Relaxed structures: KSnH

Films of KSnH with (010) faces were cut to different thicknesses. Each has the bulk's composition, and bare surfaces. Indices refer to the conventional cell of the ordered crystal (P21/m). The in-plane lattice was held at the bulk's, and all atoms relaxed.

The (010) surface of KSnH (P21/m), 6.9 Å film, relaxed in r2SCAN:
9
Lattice="7.1377 -0.0364 0 -2.0267 5.0442 0 0 0 17.5791" pbc="T T F"
K 1.712 0.545 6.486
H 4.755 3.971 6.869
Sn 5.024 2.222 7.164
H 0.689 1.057 8.791
Sn 0.207 2.79 8.792
K 3.107 4.49 8.787
Sn 5.02 2.22 10.412
H 4.751 3.97 10.708
K 1.709 0.541 11.096

The (010) surface of KSnH (P21/m), 6.9 Å film, relaxed in PBEsol:
9
Lattice="7.0621 0.0092 0 -1.9736 4.9158 0 0 0 17.5791" pbc="T T F"
K 1.718 0.552 6.498
H 4.722 3.96 6.856
Sn 5 2.199 7.153
H 0.682 0.969 8.796
Sn 0.227 2.722 8.8
K 3.083 4.389 8.779
Sn 4.981 2.193 10.416
H 4.705 3.954 10.716
K 1.708 0.538 11.093

The (010) surface of KSnH (P21/m), 6.9 Å film, relaxed in HSE06:
9
Lattice="7.1679 -0.0661 0 -2.0559 5.1107 0 0 0 17.5791" pbc="T T F"
K 1.725 0.534 6.503
H 4.76 3.98 6.874
Sn 5.025 2.232 7.182
H 0.685 1.094 8.789
Sn 0.19 2.822 8.789
K 3.1 4.538 8.791
Sn 5.026 2.232 10.398
H 4.762 3.98 10.706
K 1.725 0.536 11.076

The (010) surface of KSnH (P21/m), 9.2 Å film, relaxed in r2SCAN:
12
Lattice="7.1377 -0.0364 0 -2.0267 5.0442 0 0 0 19.8677" pbc="T T F"
K 1.645 0.6 6.303
H 4.696 3.9 6.493
Sn 5.138 2.156 6.638
Sn -0.101 2.825 8.648
H 0.482 1.112 8.745
K 3.309 4.406 8.824
K 1.796 0.599 11.044
H 4.622 3.894 11.123
Sn 5.206 2.181 11.22
Sn -0.034 2.85 13.23
H 0.409 1.106 13.374
K 3.459 4.406 13.565

The (010) surface of KSnH (P21/m), 9.2 Å film, relaxed in PBEsol:
12
Lattice="7.0621 0.0092 0 -1.9736 4.9158 0 0 0 19.8677" pbc="T T F"
K 1.641 0.599 6.344
H 4.645 3.881 6.511
Sn 5.09 2.125 6.668
Sn -0.083 2.764 8.681
H 0.486 1.034 8.765
K 3.276 4.308 8.836
K 1.806 0.615 11.032
H 4.596 3.889 11.103
Sn 5.165 2.159 11.187
Sn -0.008 2.798 13.2
H 0.437 1.042 13.357
K 3.441 4.324 13.524

The (010) surface of KSnH (P21/m), 9.2 Å film, relaxed in HSE06:
12
Lattice="7.1679 -0.0661 0 -2.0559 5.1107 0 0 0 19.8677" pbc="T T F"
K 1.691 0.613 6.335
H 4.75 3.923 6.511
Sn 5.185 2.178 6.677
Sn -0.08 2.87 8.67
H 0.502 1.157 8.774
K 3.298 4.461 8.812
K 1.808 0.581 11.055
H 4.603 3.885 11.093
Sn 5.185 2.173 11.198
Sn -0.079 2.864 13.191
H 0.355 1.119 13.357
K 3.414 4.429 13.533

The (010) surface of KSnH (P21/m), 11.4 Å film, relaxed in r2SCAN:
15
Lattice="7.1377 -0.0364 0 -2.0267 5.0442 0 0 0 22.1558" pbc="T T F"
K 1.658 0.599 6.412
H 4.7 3.912 6.623
Sn 5.119 2.169 6.815
H 0.519 1.1 8.804
Sn -0.023 2.826 8.757
K 3.286 4.429 8.853
K 1.814 0.624 11.079
Sn 5.24 2.202 11.078
H 4.712 3.929 11.078
K 3.285 4.429 13.302
H 0.518 1.099 13.352
Sn -0.024 2.826 13.4
Sn 5.116 2.168 15.34
H 4.698 3.911 15.533
K 1.656 0.598 15.744

The (010) surface of KSnH (P21/m), 11.4 Å film, relaxed in PBEsol:
15
Lattice="7.0621 0.0092 0 -1.9736 4.9158 0 0 0 22.1558" pbc="T T F"
K 1.659 0.598 6.445
H 4.652 3.893 6.638
Sn 5.077 2.139 6.841
H 0.527 1.025 8.82
Sn -0.002 2.768 8.778
K 3.264 4.33 8.877
K 1.819 0.636 11.078
Sn 5.204 2.179 11.078
H 4.688 3.922 11.078
H 0.527 1.024 13.336
K 3.264 4.33 13.279
Sn -0.002 2.767 13.379
Sn 5.075 2.138 15.314
H 4.652 3.892 15.518
K 1.658 0.598 15.711

The (010) surface of KSnH (P21/m), 11.4 Å film, relaxed in HSE06:
15
Lattice="7.1679 -0.0661 0 -2.0559 5.1107 0 0 0 22.1558" pbc="T T F"
K 1.673 0.595 6.441
H 4.714 3.924 6.654
Sn 5.127 2.18 6.858
H 0.519 1.135 8.827
Sn -0.032 2.859 8.77
K 3.262 4.474 8.861
K 1.832 0.61 11.078
Sn 5.242 2.203 11.078
H 4.707 3.927 11.078
H 0.518 1.135 13.329
K 3.261 4.474 13.295
Sn -0.033 2.858 13.387
Sn 5.126 2.179 15.298
H 4.714 3.923 15.502
K 1.671 0.595 15.716

The (010) surface of KSnH (P21/m), 13.7 Å film, relaxed in r2SCAN:
18
Lattice="7.1377 -0.0364 0 -2.0267 5.0442 0 0 0 24.4444" pbc="T T F"
K 1.679 0.602 6.476
H 4.728 3.916 6.664
Sn 5.123 2.172 6.895
Sn 0.042 2.834 8.819
H 0.56 1.102 8.851
K 3.28 4.437 8.852
Sn 5.239 2.211 10.991
H 4.709 3.937 11.038
K 1.802 0.613 11.121
K 3.301 4.392 13.323
H 0.393 1.068 13.406
Sn -0.137 2.794 13.453
K 1.823 0.568 15.592
Sn 5.061 2.171 15.625
H 4.542 3.903 15.594
Sn -0.021 2.833 17.55
H 0.375 1.089 17.781
K 3.423 4.403 17.969

The (010) surface of KSnH (P21/m), 13.7 Å film, relaxed in PBEsol:
18
Lattice="7.0621 0.0092 0 -1.9736 4.9158 0 0 0 24.4444" pbc="T T F"
K 1.68 0.604 6.509
H 4.682 3.897 6.675
Sn 5.086 2.144 6.916
Sn 0.059 2.777 8.842
H 0.564 1.029 8.871
K 3.259 4.339 8.88
Sn 5.201 2.188 11.004
K 1.803 0.625 11.13
H 4.678 3.929 11.052
K 3.277 4.297 13.314
H 0.402 0.993 13.392
Sn -0.121 2.734 13.44
K 1.821 0.583 15.564
Sn 5.021 2.145 15.603
H 4.516 3.893 15.573
Sn -0.006 2.779 17.528
H 0.398 1.025 17.769
K 3.4 4.318 17.935
